Relaxed crystal structures

BaVWO6 (C2/c), relaxed in r2SCAN+U:
{"group": "C2/c", "cell": {"a": 5.099, "b": 9.129, "c": 11.386, "beta": 91.77}, "sites": [["Ba", "4a", 0, 0, 0], ["V", "4e", 0, 0.34, 0.25], ["W", "4e", 0, 0.6649, 0.25], ["O", "8f", 0.1086, 0.4963, 0.6558], ["O", "8f", 0.2034, 0.1988, 0.6551], ["O", "8f", 0.2036, 0.2, 0.1512]]}

BaVTeO6 (P-31c), relaxed in r2SCANh:
{"group": "P-31c", "cell": {"a": 5.181, "c": 11.454}, "sites": [["Ba", "2b", 0, 0, 0], ["V", "2c", "1/3", "2/3", 0.25], ["Te", "2d", "2/3", "1/3", 0.25], ["O", "12i", 0.0011, 0.3977, 0.6549]]}
